Relaxed crystal structures

PmHO (R-3m), relaxed in r2SCAN:
{"group": "R-3m", "cell": {"a": 3.904, "c": 19.307}, "sites": [["Pm", "6c", 0, 0, 0.2434], ["O", "6c", 0, 0, 0.1197], ["H", "6c", 0, 0, 0.3692]]}

Pm2O3 (C2/m), relaxed in r2SCAN:
{"group": "C2/m", "cell": {"a": 14.311, "b": 3.646, "c": 8.92, "beta": 99.88}, "sites": [["Pm", "4i", 0.6348, 0, 0.4885], ["Pm", "4i", 0.6902, 0, 0.1377], ["Pm", "4i", 0.9662, 0, 0.1883], ["O", "4i", 0.1289, 0, 0.2853], ["O", "4i", 0.8247, 0, 0.0273], ["O", "4i", 0.7971, 0, 0.3736], ["O", "4i", 0.4734, 0, 0.3442], ["O", "2b", 0, 0.5, 0]]}

LiPmO2 (P4/mmm), relaxed in r2SCAN:
{"group": "P4/mmm", "cell": {"a": 3.897, "c": 3.139}, "sites": [["Li", "1a", 0, 0, 0], ["Pm", "1d", 0.5, 0.5, 0.5], ["O", "2f", 0, 0.5, 0]]}

Pm4Lu2O9 (C2/m), relaxed in r2SCAN:
{"group": "C2/m", "cell": {"a": 14.366, "b": 3.535, "c": 8.796, "beta": 101.57}, "sites": [["Pm", "4i", 0.634, 0, 0.488], ["Pm", "4i", 0.6883, 0, 0.1344], ["Lu", "4i", 0.9699, 0, 0.1829], ["O", "4i", 0.1226, 0, 0.2766], ["O", "4i", 0.8286, 0, 0.0403], ["O", "4i", 0.7881, 0, 0.3806], ["O", "4i", 0.4682, 0, 0.332], ["O", "2b", 0, 0.5, 0]]}

Pm2MgO4 (Pbam), relaxed in r2SCAN:
{"group": "Pbam", "cell": {"a": 5.839, "b": 9.337, "c": 3.443}, "sites": [["Mg", "2a", 0, 0, 0], ["Pm", "4h", 0.0907, 0.3221, 0.5], ["O", "4h", 0.2459, 0.0501, 0.5], ["O", "4g", 0.376, 0.3002, 0]]}

CaPm2O4 (Pbam), relaxed in r2SCAN:
{"group": "Pbam", "cell": {"a": 5.919, "b": 10.069, "c": 3.487}, "sites": [["Ca", "2a", 0, 0, 0], ["Pm", "4h", 0.0616, 0.3283, 0.5], ["O", "4h", 0.2621, 0.0324, 0.5], ["O", "4g", 0.3403, 0.2852, 0]]}

LaPmO3 (Cm), relaxed in r2SCAN:
{"group": "Cm", "cell": {"a": 14.515, "b": 3.715, "c": 9.05, "beta": 99.88}, "sites": [["Pm", "2a", 0.6355, 0, 0.477], ["Pm", "2a", 0.6949, 0, 0.1313], ["Pm", "2a", 0.9763, 0, 0.1735], ["La", "2a", 0.3668, 0, 0.4958], ["La", "2a", 0.3147, 0, 0.855], ["La", "2a", 0.0438, 0, 0.7969], ["O", "2a", 0.1336, 0, 0.2801], ["O", "2a", 0.8305, 0, 0.0261], ["O", "2a", 0.7928, 0, 0.3681], ["O", "2a", 0.4771, 0, 0.3272], ["O", "2a", 0.8759, 0, 0.7064], ["O", "2a", 0.1816, 0, 0.9731], ["O", "2a", 0.1943, 0, 0.6237], ["O", "2a", 0.5277, 0, 0.6391], ["O", "2a", 0.5108, 0, -0.0024]]}

PmYO3 (Cm), relaxed in r2SCAN:
{"group": "Cm", "cell": {"a": 14.144, "b": 3.568, "c": 8.753, "beta": 99.82}, "sites": [["Pm", "2a", 0.634, 0, 0.499], ["Pm", "2a", 0.6853, 0, 0.1395], ["Pm", "2a", 0.9564, 0, 0.2019], ["Y", "2a", 0.365, 0, 0.5221], ["Y", "2a", 0.3051, 0, 0.8648], ["Y", "2a", 0.0245, 0, 0.8266], ["O", "2a", 0.125, 0, 0.289], ["O", "2a", 0.8198, 0, 0.0228], ["O", "2a", 0.8051, 0, 0.3735], ["O", "2a", 0.4725, 0, 0.3619], ["O", "2a", 0.8697, 0, 0.7191], ["O", "2a", 0.1696, 0, 0.9651], ["O", "2a", 0.2132, 0, 0.6257], ["O", "2a", 0.5275, 0, 0.6742], ["O", "2a", 0.4939, 0, 0.006]]}

Sr2Pm4H2O7 (C2/m), relaxed in r2SCAN:
{"group": "C2/m", "cell": {"a": 14.613, "b": 3.634, "c": 9.001, "beta": 98.29}, "sites": [["Pm", "4i", 0.6437, 0, 0.4823], ["Pm", "4i", 0.6892, 0, 0.1318], ["Sr", "4i", 0.9667, 0, 0.1765], ["O", "4i", 0.1287, 0, 0.2985], ["O", "4i", 0.8216, 0, 0.0231], ["O", "4i", 0.7922, 0, 0.3762], ["H", "4i", 0.4767, 0, 0.3673], ["O", "2b", 0, 0.5, 0]]}

Pm2O3 (C2/m), relaxed in PBEsol:
{"group": "C2/m", "cell": {"a": 14.203, "b": 3.634, "c": 8.873, "beta": 99.81}, "sites": [["Pm", "4i", 0.6348, 0, 0.4881], ["Pm", "4i", 0.69, 0, 0.1377], ["Pm", "4i", 0.9661, 0, 0.1886], ["O", "4i", 0.1294, 0, 0.2859], ["O", "4i", 0.8246, 0, 0.0267], ["O", "4i", 0.7973, 0, 0.3731], ["O", "4i", 0.474, 0, 0.3446], ["O", "2b", 0, 0.5, 0]]}

PmLuO3 (Cm), relaxed in PBEsol:
{"group": "Cm", "cell": {"a": 14.175, "b": 3.473, "c": 8.646, "beta": 101.38}, "sites": [["Pm", "2a", 0.634, 0, 0.494], ["Pm", "2a", 0.6892, 0, 0.1358], ["Lu", "2a", 0.9683, 0, 0.1865], ["Pm", "2a", 0.366, 0, 0.5219], ["Lu", "2a", 0.309, 0, 0.8688], ["Lu", "2a", 0.0286, 0, 0.8253], ["O", "2a", 0.1225, 0, 0.2813], ["O", "2a", 0.8289, 0, 0.0318], ["O", "2a", 0.7881, 0, 0.3837], ["O", "2a", 0.4677, 0, 0.3369], ["O", "2a", 0.8741, 0, 0.735], ["O", "2a", 0.1747, 0, 0.9571], ["O", "2a", 0.2143, 0, 0.6321], ["O", "2a", 0.5297, 0, 0.6731], ["O", "2a", 0.503, 0, 0.0063]]}

PmLuO3 (Cm), relaxed in r2SCAN:
{"group": "Cm", "cell": {"a": 14.199, "b": 3.504, "c": 8.714, "beta": 101.18}, "sites": [["Pm", "2a", 0.634, 0, 0.494], ["Pm", "2a", 0.6888, 0, 0.1407], ["Lu", "2a", 0.966, 0, 0.1948], ["Lu", "2a", 0.3652, 0, 0.5167], ["Pm", "2a", 0.3124, 0, 0.8671], ["Lu", "2a", 0.0278, 0, 0.8223], ["O", "2a", 0.1217, 0, 0.2827], ["O", "2a", 0.8281, 0, 0.0431], ["O", "2a", 0.7958, 0, 0.3877], ["O", "2a", 0.4648, 0, 0.3445], ["O", "2a", 0.8757, 0, 0.7185], ["O", "2a", 0.1708, 0, 0.9627], ["O", "2a", 0.2157, 0, 0.6194], ["O", "2a", 0.5288, 0, 0.6703], ["O", "2a", 0.4977, 0, 0.0051]]}

Pm2O3 (R-3c), relaxed in r2SCAN:
{"group": "R-3c", "cell": {"a": 6.022, "c": 15.457}, "sites": [["Pm", "12c", 0, 0, 0.3603], ["O", "18e", 0.289, 0, 0.25]]}

Pm4Lu2O9 (Cm), relaxed in r2SCAN:
{"group": "Cm", "cell": {"a": 14.195, "b": 3.555, "c": 8.794, "beta": 100.57}, "sites": [["Pm", "2a", 0.634, 0, 0.494], ["Pm", "2a", 0.6978, 0, 0.1485], ["Lu", "2a", 0.9749, 0, 0.1848], ["Lu", "2a", 0.3716, 0, 0.5084], ["Pm", "2a", 0.3153, 0, 0.8663], ["Pm", "2a", 0.0413, 0, 0.8105], ["O", "2a", 0.128, 0, 0.293], ["O", "2a", 0.8353, 0, 0.0424], ["O", "2a", 0.7961, 0, 0.3977], ["O", "2a", 0.4653, 0, 0.3335], ["O", "2a", 0.8713, 0, 0.714], ["O", "2a", 0.1815, 0, 0.9826], ["O", "2a", 0.1862, 0, 0.6531], ["O", "2a", 0.518, 0, 0.6479], ["O", "2a", 0.5074, 0, 0.009]]}

PmLuO3 (R3c), relaxed in r2SCAN:
{"group": "R3c", "cell": {"a": 5.837, "c": 14.944}, "sites": [["Pm", "6a", 0, 0, 0.288], ["Lu", "6a", 0, 0, 0.0091], ["O", "18b", 0.0588, 0.362, 0.0741]]}
